Relaxed structures from a DFT study of these cases:
- F in place of one Al atom 2.8 Å below the Al-terminated RuAl(100) surface
- F in place of one Al atom 5.8 Å below the Al-terminated RuAl(100) surface

They can include metastable forms, forms that only their symmetry keeps from distorting, and reference structures, such as a clean host or a free molecule. Many lattices were held, and may come from another functional. Learned potentials proposed many of the starting structures, and made any amorphous part.

A slab (39 Al, 1 F and 32 Ru atoms), relaxed in rev-vdW-DF2 with the first 24 atoms held:
72
Lattice="8.4615 0 0 0 8.4615 0 0 0 25.5" pbc="T T F"
Al 0 0 5.5
Al 4.231 0 5.5
Al 2.115 2.115 5.5
Al 6.346 2.115 5.5
Al 0 4.231 5.5
Al 4.231 4.231 5.5
Al 2.115 6.346 5.5
Al 6.346 6.346 5.5
Ru 2.115 0 6.996
Ru 6.346 0 6.996
Ru 0 2.115 6.996
Ru 4.231 2.115 6.996
Ru 2.115 4.231 6.996
Ru 6.346 4.231 6.996
Ru 0 6.346 6.996
Ru 4.231 6.346 6.996
Al 0 0 8.492
Al 4.231 0 8.492
Al 2.115 2.115 8.492
Al 6.346 2.115 8.492
Al 0 4.231 8.492
Al 4.231 4.231 8.492
Al 2.115 6.346 8.492
Al 6.346 6.346 8.492
Ru 2.118 0 9.99
Ru 6.344 0 9.989
Ru 0 2.116 9.985
Ru 4.231 2.113 9.99
Ru 2.115 4.231 9.985
Ru 6.346 4.231 9.984
Ru 0 6.346 9.984
Ru 4.231 6.349 9.989
Al 0 0 11.47
Al 4.231 0 11.483
Al 2.117 2.114 11.472
Al 6.344 2.116 11.472
Al 4.231 4.231 11.47
Al 8.459 4.233 11.472
Al 2.115 6.348 11.472
Al 6.345 6.347 11.473
Ru 2.106 0.002 12.969
Ru 6.357 0.003 12.966
Ru 0.002 2.113 12.957
Ru 4.229 2.125 12.969
Ru 2.118 4.229 12.957
Ru 6.34 4.23 12.962
Ru 4.228 6.336 12.966
Ru 0.001 6.352 12.962
Al 6.359 2.129 14.441
Al 0 4.231 14.434
Al 2.102 6.334 14.441
Al 6.35 6.342 14.434
Al 4.234 8.458 14.436
Al 0.002 0.005 14.468
Al 2.103 2.128 14.452
Al 4.226 4.229 14.468
Ru 2.185 0.022 15.984
Ru 6.29 0.013 15.967
Ru 4.208 2.046 15.984
Ru 0.016 2.123 16.002
Ru 2.108 4.215 16.002
Ru 6.35 4.234 15.99
Ru 8.458 6.343 15.99
Ru 4.218 6.403 15.967
Al 0.001 0.004 17.214
Al 4.227 4.23 17.214
Al 6.327 2.097 17.261
Al 0.001 4.23 17.261
Al 2.134 6.365 17.261
Al 6.316 6.376 17.252
Al 2.138 2.093 17.479
F 2.123 2.108 19.186

A slab (39 Al, 1 F and 32 Ru atoms), relaxed in rev-vdW-DF2 with the first 24 atoms held:
72
Lattice="8.4615 0 0 0 8.4615 0 0 0 25.5" pbc="T T F"
Al 0 0 5.5
Al 4.231 0 5.5
Al 2.115 2.115 5.5
Al 6.346 2.115 5.5
Al 0 4.231 5.5
Al 4.231 4.231 5.5
Al 2.115 6.346 5.5
Al 6.346 6.346 5.5
Ru 2.115 0 6.996
Ru 6.346 0 6.996
Ru 0 2.115 6.996
Ru 4.231 2.115 6.996
Ru 2.115 4.231 6.996
Ru 6.346 4.231 6.996
Ru 0 6.346 6.996
Ru 4.231 6.346 6.996
Al 0 0 8.492
Al 4.231 0 8.492
Al 2.115 2.115 8.492
Al 6.346 2.115 8.492
Al 0 4.231 8.492
Al 4.231 4.231 8.492
Al 2.115 6.346 8.492
Al 6.346 6.346 8.492
Ru 2.098 0 9.985
Ru 6.364 0 9.985
Ru 0 2.117 9.992
Ru 4.231 2.133 9.985
Ru 2.114 4.231 9.992
Ru 6.348 4.231 9.992
Ru 0 6.344 9.992
Ru 4.231 6.329 9.985
Al 4.231 0 11.36
Al 0 0 11.499
Al 2.117 2.114 11.482
Al 6.345 2.114 11.481
Al 0.001 4.23 11.494
Al 4.231 4.231 11.499
Al 2.117 6.347 11.481
Al 6.345 6.347 11.481
Ru 2.167 0 13.021
Ru 6.295 0 13.021
Ru 0 2.1 12.968
Ru 4.231 2.064 13.021
Ru 2.131 4.231 12.968
Ru 6.332 4.231 12.968
Ru 0 6.36 12.968
Ru 4.231 6.397 13.021
F 4.232 8.461 13.975
Al 0.001 4.23 14.445
Al 4.232 4.231 14.443
Al 0 8.46 14.444
Al 2.085 2.146 14.475
Al 6.378 2.146 14.475
Al 2.085 6.315 14.476
Al 6.378 6.315 14.475
Ru 2.088 -0.001 15.997
Ru 6.374 -0.001 15.998
Ru 0.001 2.127 16.026
Ru 4.231 2.142 15.996
Ru 2.105 4.231 16.026
Ru 6.359 4.23 16.025
Ru 0.001 6.333 16.027
Ru 4.232 6.318 15.997
Al 4.231 -0.001 17.173
Al 0 0 17.261
Al 2.127 2.104 17.27
Al 6.335 2.104 17.27
Al 0.001 4.23 17.302
Al 4.232 4.23 17.261
Al 2.128 6.357 17.271
Al 6.336 6.357 17.27

A slab (39 Al, 1 F and 32 Ru atoms), relaxed in rev-vdW-DF2 with the first 24 atoms held:
72
Lattice="8.4615 0 0 0 8.4615 0 0 0 25.5" pbc="T T F"
Al 0 0 5.5
Al 4.231 0 5.5
Al 2.115 2.115 5.5
Al 6.346 2.115 5.5
Al 0 4.231 5.5
Al 4.231 4.231 5.5
Al 2.115 6.346 5.5
Al 6.346 6.346 5.5
Ru 2.115 0 6.996
Ru 6.346 0 6.996
Ru 0 2.115 6.996
Ru 4.231 2.115 6.996
Ru 2.115 4.231 6.996
Ru 6.346 4.231 6.996
Ru 0 6.346 6.996
Ru 4.231 6.346 6.996
Al 0 0 8.492
Al 4.231 0 8.492
Al 2.115 2.115 8.492
Al 6.346 2.115 8.492
Al 0 4.231 8.492
Al 4.231 4.231 8.492
Al 2.115 6.346 8.492
Al 6.346 6.346 8.492
Ru 4.228 2.127 9.999
Ru 8.459 2.116 9.983
Ru 2.115 4.235 9.983
Ru 6.347 4.228 9.983
Ru 0.004 6.346 9.983
Ru 4.229 6.339 9.977
Ru 2.109 8.46 9.977
Ru 6.358 8.459 9.999
Al 4.206 8.437 11.435
Al 2.09 2.113 11.458
Al 6.358 2.127 11.469
Al 0.003 4.234 11.48
Al 4.23 4.266 11.488
Al 2.116 6.347 11.479
Al 6.344 6.321 11.458
Al 0.035 8.46 11.488
Ru 4.174 2.105 12.915
Ru 6.335 8.405 12.915
Ru 2.167 0.005 12.998
Ru 0.001 2.108 12.967
Ru 2.122 4.228 12.965
Ru 6.339 4.232 12.967
Ru 4.236 6.398 12.998
Ru 8.459 6.353 12.965
Al 6.434 2.204 14.435
Al 0.014 4.245 14.443
F 5.011 0.78 14.509
Al 2.092 2.113 14.471
Al 4.229 4.227 14.452
Al 6.344 6.323 14.471
Al 2.12 6.35 14.463
Al 8.458 8.46 14.452
Ru 2.103 0.012 16.006
Ru 8.436 2.109 16.016
Ru 2.103 4.225 16.013
Ru 6.34 4.205 16.017
Ru 4.244 6.333 16.007
Ru 8.456 6.333 16.013
Ru 4.174 2.122 16.167
Ru 6.353 8.405 16.168
Al 2.057 2.116 17.312
Al 6.356 2.125 17.321
Al 8.46 4.229 17.282
Al 4.219 4.267 17.286
Al 2.115 6.346 17.262
Al 6.347 6.287 17.313
Al 0.037 8.45 17.286
Al 4.167 8.398 17.312

A slab (39 Al, 1 F and 32 Ru atoms), relaxed in rev-vdW-DF2 with the first 24 atoms held:
72
Lattice="8.4615 0 0 0 8.4615 0 0 0 25.5" pbc="T T F"
Al 0 0 5.5
Al 4.231 0 5.5
Al 2.115 2.115 5.5
Al 6.346 2.115 5.5
Al 0 4.231 5.5
Al 4.231 4.231 5.5
Al 2.115 6.346 5.5
Al 6.346 6.346 5.5
Ru 2.115 0 6.996
Ru 6.346 0 6.996
Ru 0 2.115 6.996
Ru 4.231 2.115 6.996
Ru 2.115 4.231 6.996
Ru 6.346 4.231 6.996
Ru 0 6.346 6.996
Ru 4.231 6.346 6.996
Al 0 0 8.492
Al 4.231 0 8.492
Al 2.115 2.115 8.492
Al 6.346 2.115 8.492
Al 0 4.231 8.492
Al 4.231 4.231 8.492
Al 2.115 6.346 8.492
Al 6.346 6.346 8.492
Ru 2.103 0 10.006
Ru 6.358 0 10.006
Ru 0 2.104 10.006
Ru 4.231 2.115 9.966
Ru 2.114 4.231 9.966
Ru 6.346 4.231 9.966
Ru 4.231 6.347 9.966
Ru 0 6.358 10.006
Al 4.23 0.001 11.466
Al 2.155 2.157 11.456
Al 6.304 2.157 11.456
Al 4.23 4.231 11.486
Al 8.46 4.231 11.466
Al 2.156 6.306 11.456
Al 6.305 6.306 11.456
F 8.46 0.001 11.94
Ru 2.074 0.001 12.902
Ru 6.386 0.001 12.902
Ru 8.46 2.075 12.903
Ru 8.461 6.387 12.902
Ru 4.23 2.096 12.981
Ru 2.093 4.231 12.981
Ru 6.365 4.231 12.981
Ru 4.23 6.368 12.981
Al 4.229 0.001 14.435
Al 2.111 2.113 14.444
Al 6.347 2.113 14.444
Al 4.229 4.232 14.436
Al 8.46 4.232 14.435
Al 2.112 6.349 14.444
Al 6.348 6.349 14.444
Al 0 0 14.538
Ru 2.117 0.001 16.009
Ru 6.341 0.001 16.007
Ru 4.229 2.113 16.009
Ru 8.46 2.119 16.008
Ru 2.11 4.231 16.008
Ru 6.347 4.232 16.009
Ru 8.46 6.344 16.009
Ru 4.229 6.35 16.008
Al 4.231 0 17.267
Al 8.46 0 17.28
Al 2.116 2.117 17.264
Al 6.343 2.117 17.263
Al 4.229 4.231 17.261
Al 8.46 4.23 17.267
Al 2.116 6.345 17.264
Al 6.344 6.345 17.264

A slab (39 Al, 1 F and 32 Ru atoms), relaxed in rev-vdW-DF2 with the first 24 atoms held:
72
Lattice="8.4615 0 0 0 8.4615 0 0 0 25.5" pbc="T T F"
Al 0 0 5.5
Al 4.231 0 5.5
Al 2.115 2.115 5.5
Al 6.346 2.115 5.5
Al 0 4.231 5.5
Al 4.231 4.231 5.5
Al 2.115 6.346 5.5
Al 6.346 6.346 5.5
Ru 2.115 0 6.996
Ru 6.346 0 6.996
Ru 0 2.115 6.996
Ru 4.231 2.115 6.996
Ru 2.115 4.231 6.996
Ru 6.346 4.231 6.996
Ru 0 6.346 6.996
Ru 4.231 6.346 6.996
Al 0 0 8.492
Al 4.231 0 8.492
Al 2.115 2.115 8.492
Al 6.346 2.115 8.492
Al 0 4.231 8.492
Al 4.231 4.231 8.492
Al 2.115 6.346 8.492
Al 6.346 6.346 8.492
Ru 4.231 2.096 9.971
Ru 2.095 4.231 9.971
Ru 6.366 4.231 9.971
Ru 4.231 6.366 9.971
Ru 2.086 0 10.056
Ru 6.375 0 10.056
Ru 0 2.086 10.056
Ru 0 6.375 10.056
F 0 0 11.03
Al 4.23 0 11.488
Al 2.158 2.159 11.495
Al 6.302 2.159 11.495
Al -0.001 4.231 11.488
Al 4.23 4.231 11.464
Al 2.158 6.303 11.495
Al 6.302 6.303 11.496
Ru 2.103 0.001 12.943
Ru 6.356 0.001 12.943
Ru 8.46 2.105 12.943
Ru 8.46 6.358 12.944
Ru 4.229 2.118 12.991
Ru 2.117 4.231 12.992
Ru 6.342 4.231 12.992
Ru 4.229 6.344 12.992
Al 4.228 0 14.437
Al 8.46 0 14.444
Al 8.459 4.231 14.437
Al 2.111 2.113 14.46
Al 6.347 2.113 14.46
Al 4.229 4.231 14.464
Al 2.111 6.349 14.46
Al 6.347 6.349 14.46
Ru 2.114 0 16.003
Ru 6.341 0.001 16.002
Ru 4.229 2.115 16.019
Ru 8.459 2.118 16.003
Ru 2.112 4.231 16.019
Ru 6.345 4.231 16.018
Ru 4.229 6.348 16.019
Ru 8.459 6.345 16.003
Al 4.229 0 17.264
Al 8.458 0.001 17.255
Al 2.111 2.112 17.27
Al 6.349 2.112 17.269
Al 4.23 4.231 17.28
Al 8.46 4.231 17.264
Al 2.11 6.349 17.27
Al 6.348 6.35 17.269
